Relaxed structures: Fm-3m BaF2(111) on Fm-3m Cs2PtCl6(111)

3 cells of BaF2(111) on 1 of Cs2PtCl6(111), with [11-2] along [10-1]; the film is strained by −4.8% and −4.8% in the plane and +4.6% along its normal. The learned potential PET-MAD placed the film on the substrate, for up to three pairs of terminations. DFT then relaxed up to 6 Å on each side of the interface, with the rest of the substrate held and the rest of the film rigid, and the same atoms of each slab alone.

The interface (18 Ba, 24 Cl, 8 Cs, 36 F and 4 Pt atoms), relaxed in r2SCAN+rVV10:
90
Lattice="7.1792 0 0 -3.5896 6.2174 0 0 0 57.6" pbc="T T F"
Cl 1.66 0.959 7.041
Cl 5.527 0.957 7.045
Cs 0.005 4.144 6.982
Cl 3.59 4.309 7.042
Pt 0.004 0.002 8.39
Cl 1.942 5.265 9.749
Cl 0.001 1.907 9.751
Cl -1.935 5.267 9.752
Cs 3.595 2.077 9.895
Cs 0 0 12.829
Cl 3.59 0.163 12.944
Cl 1.936 3.027 12.944
Cl 5.243 3.027 12.944
Pt 3.59 2.072 14.294
Cl 1.936 1.118 15.645
Cl 5.243 1.118 15.645
Cl 3.59 3.982 15.645
Cs 0 4.145 15.76
Cs 3.59 2.072 18.691
Cl 0 2.235 18.806
Cl -1.654 5.1 18.806
Cl 1.654 5.1 18.806
Pt 0 4.145 20.156
Cl -1.654 3.19 21.507
Cl 1.654 3.19 21.507
Cl 0 6.054 21.507
Cs 0 0 21.622
Cs -0.001 4.138 24.577
Cl 1.627 0.938 24.679
Cl 5.545 0.931 24.679
Cl 3.593 4.328 24.677
Pt 3.588 6.21 26.074
Cs 3.588 2.066 27.222
Cl -0.006 1.906 27.421
Cl 1.933 5.247 27.419
Cl -1.93 5.255 27.418
F 3.591 2.055 30.039
F 0.002 4.127 30.052
F 3.592 6.199 30.224
Ba -1.171 2.059 31.032
Ba 2.38 4.144 31.034
Ba -1.202 6.177 31.033
F 1.217 2.059 32.062
F 4.784 4.108 32.062
F 1.185 6.213 32.062
F -1.187 2.055 33.728
F 2.391 4.133 33.729
F -1.197 6.192 33.728
Ba 1.201 2.053 34.748
Ba 4.787 4.125 34.748
Ba 1.198 6.201 34.748
F 3.592 2.054 35.763
F 0.002 4.126 35.763
F 3.592 6.199 35.763
F 1.2 2.055 37.473
F 4.789 4.128 37.473
F 1.2 6.2 37.473
Ba 3.592 2.055 38.477
Ba 0.003 4.128 38.477
Ba 3.592 6.2 38.477
F 5.985 2.054 39.479
F 2.396 4.126 39.479
F -1.194 6.199 39.479
F 3.593 2.055 41.189
F 0.003 4.128 41.189
F 3.593 6.2 41.189
Ba 5.986 2.055 42.193
Ba 2.396 4.128 42.193
Ba -1.194 6.2 42.193
F 1.199 2.054 43.196
F 4.789 4.126 43.196
F 1.199 6.199 43.196
F 5.986 2.055 44.905
F 2.396 4.128 44.905
F -1.193 6.2 44.905
Ba 1.194 2.055 45.917
Ba 4.783 4.127 45.917
Ba 1.194 6.2 45.917
F 3.592 2.055 46.932
F 0.003 4.127 46.932
F 3.592 6.2 46.932
F 1.198 2.05 48.611
F 4.788 4.122 48.611
F 1.198 6.195 48.611
Ba 3.59 2.047 49.633
Ba 0 4.12 49.633
Ba 3.59 6.192 49.633
F 5.985 2.05 50.606
F 2.395 4.122 50.606
F -1.194 6.195 50.606

The strained slab of Fm-3m BaF2(111) alone (18 Ba and 36 F atoms), relaxed in r2SCAN+rVV10:
54
Lattice="7.1792 0 0 -3.5896 6.2174 0 0 0 33.6" pbc="T T F"
F 3.592 2.055 6.529
F 0.002 4.128 6.532
F 3.593 6.203 6.532
Ba 5.984 2.054 7.505
Ba 2.394 4.125 7.502
Ba -1.193 6.199 7.506
F 1.2 2.054 8.525
F 4.787 4.125 8.526
F 1.2 6.199 8.525
F 5.987 2.055 10.204
F 2.396 4.128 10.203
F -1.192 6.2 10.201
Ba 1.201 2.054 11.218
Ba 4.789 4.126 11.217
Ba 1.2 6.199 11.218
F 3.595 2.055 12.229
F 0.005 4.127 12.229
F 3.595 6.2 12.229
F 1.202 2.056 13.938
F 4.792 4.129 13.938
F 1.202 6.201 13.938
Ba 3.595 2.056 14.942
Ba 0.006 4.128 14.942
Ba 3.595 6.201 14.942
F 5.988 2.055 15.945
F 2.398 4.127 15.945
F -1.192 6.2 15.945
F 3.595 2.056 17.654
F 0.006 4.129 17.654
F 3.595 6.201 17.654
Ba 5.988 2.056 18.658
Ba 2.399 4.128 18.658
Ba -1.191 6.201 18.658
F 1.201 2.055 19.661
F 4.791 4.127 19.661
F 1.202 6.2 19.661
F 5.988 2.056 21.37
F 2.399 4.129 21.37
F -1.191 6.201 21.37
Ba 1.196 2.055 22.382
Ba 4.786 4.128 22.382
Ba 1.196 6.2 22.382
F 3.595 2.055 23.398
F 0.005 4.128 23.398
F 3.595 6.2 23.398
F 1.201 2.051 25.077
F 4.79 4.123 25.077
F 1.201 6.196 25.077
Ba 3.592 2.048 26.098
Ba 0.003 4.121 26.098
Ba 3.592 6.193 26.098
F 5.988 2.05 27.071
F 2.398 4.123 27.071
F -1.192 6.195 27.071
